Relaxed structures from a DFT study of the aqueous cleavage of the Si-O bond of Si(OH)3-OSiH3 (a cluster model of SiO2) by H2O2 (keeping its O-O bond); 3 further explicit waters

They can include metastable forms and fragments. Learned potentials proposed many of the starting structures.

The reactants' complex (14 H, 9 O and 2 Si atoms, singlet), relaxed in B3LYP-D4 in a continuum of water:
25
pbc="F F F"
O -1.738 0.317 -0.829
Si -0.348 -0.475 -1.266
O -0.134 -1.795 -0.34
O 0.845 0.624 -1.179
O -0.439 -1.003 -2.793
Si -0.197 -0.75 -4.401
O -1.986 0.674 2.477
O -1.52 1.667 1.544
O 1.192 1.876 1.201
O 2.26 -0.115 2.743
O -0.124 -1.284 2.305
H -1.703 1.253 0.661
H -0.132 -1.669 0.645
H 1.021 1.106 -0.331
H 1.181 -0.254 -4.632
H -0.392 -2.042 -5.098
H -1.174 0.244 -4.905
H -1.277 -0.027 2.449
H 0.24 1.898 1.464
H 1.493 2.798 1.195
H -2.56 -0.197 -0.8
H 2.982 -0.546 2.262
H 2.014 0.669 2.195
H -0.29 -2.026 2.907
H 0.785 -0.941 2.529

The products' complex (14 H, 9 O and 2 Si atoms, singlet), relaxed in B3LYP-D4 in a continuum of water:
25
pbc="F F F"
O 2.518 -0.531 -0.281
Si 1.892 0.473 -1.389
O 1.762 2.027 -0.936
O 2.862 0.317 -2.684
O -0.75 -1.942 0.443
Si -2.344 -2.142 0.862
O 0.143 -1.349 -2
O 0.293 0.07 -1.74
O 0.896 -0.422 1.898
O -1.884 1.257 -0.426
O 0.1 2.088 1.217
H 2.047 -0.575 0.589
H 1.206 2.206 -0.133
H 2.663 0.818 -3.489
H -2.782 -1.05 1.764
H -3.133 -2.133 -0.39
H -2.536 -3.444 1.549
H -0.21 -1.66 -1.117
H -1.215 0.806 -0.984
H 0.592 0.52 1.863
H 1.117 -0.616 2.821
H -0.158 -1.419 1.05
H -2.265 1.942 -0.996
H -0.739 1.906 0.719
H -0.074 2.852 1.788

An intermediate (14 H, 9 O and 2 Si atoms, singlet), relaxed in B3LYP-D4 in a continuum of water:
25
pbc="F F F"
O 0.304 1.151 -0.67
Si -0.821 -0.074 -0.382
O -2.438 0.335 -0.26
O -0.25 -1.612 0.024
O -0.978 -0.482 -2.055
Si -2.158 -0.413 -3.178
O -0.585 0.221 1.453
O -0.983 1.558 1.837
O 1.71 0.043 2.409
O 2.057 -2.278 1.343
O 2.563 1.756 0.693
H 1.737 1.624 0.156
H -2.71 0.701 0.594
H -0.269 -2.201 -0.745
H -3.311 -1.289 -2.839
H -2.669 0.97 -3.375
H -1.591 -0.882 -4.47
H 2.012 -0.869 2.069
H -1.519 1.383 2.63
H 2.182 0.74 1.829
H 0.713 0.099 2.051
H 2.783 -2.341 0.702
H 1.242 -2.112 0.804
H 2.533 2.677 0.997
H 0.445 1.297 -1.617

An intermediate (14 H, 9 O and 2 Si atoms, singlet), relaxed in B3LYP-D4 in a continuum of water:
25
pbc="F F F"
O -2.033 1.549 0.226
Si -0.959 0.284 0.29
O 0.158 1.366 -0.749
O -0.857 -0.876 -0.921
O 0.231 0.301 1.441
Si 0.923 -0.738 2.506
O -2.629 -0.217 2.34
O -2.046 -0.831 1.162
O 1.663 -1.993 -1.329
O 2.626 0.527 -0.998
O -0.678 1.958 -3.183
H -2.87 1.381 0.682
H 1.123 1.073 -0.825
H -1.447 -1.636 -0.8
H 2.059 -0.04 3.152
H 1.417 -1.952 1.81
H -0.053 -1.149 3.55
H -2.122 -0.623 3.067
H -0.168 1.596 -1.67
H 1.832 -2.556 -0.558
H 0.744 -1.663 -1.2
H 2.431 -0.441 -1.09
H 3.133 0.614 -0.176
H -1.188 2.784 -3.207
H -1.289 1.283 -3.519

An intermediate (14 H, 9 O and 2 Si atoms, singlet), relaxed in B3LYP-D4 in a continuum of water:
25
pbc="F F F"
O 0.24 0.273 0.881
Si 0.874 -0.384 -0.517
O 0.474 0.398 -1.929
O 1.517 -1.92 -0.467
O -0.773 -1.325 -0.733
Si -1.055 -2.962 -0.424
O 2.53 1.727 -0.55
O 2.504 0.286 -0.364
O -2.806 0.103 -1.222
O -2.077 1.727 0.787
O 1.949 2.097 2.108
H 0.85 0.85 1.389
H 1.082 1.125 -2.133
H 2.474 -1.985 -0.334
H -0.598 -3.309 0.935
H -0.412 -3.807 -1.45
H -2.527 -3.098 -0.515
H 2.423 2.05 0.377
H 2.613 1.833 2.765
H -1.599 -0.742 -0.977
H -2.676 0.797 -0.519
H -1.242 1.206 0.895
H -2.576 1.584 1.606
H 1.545 2.906 2.459
H -2.732 0.57 -2.069
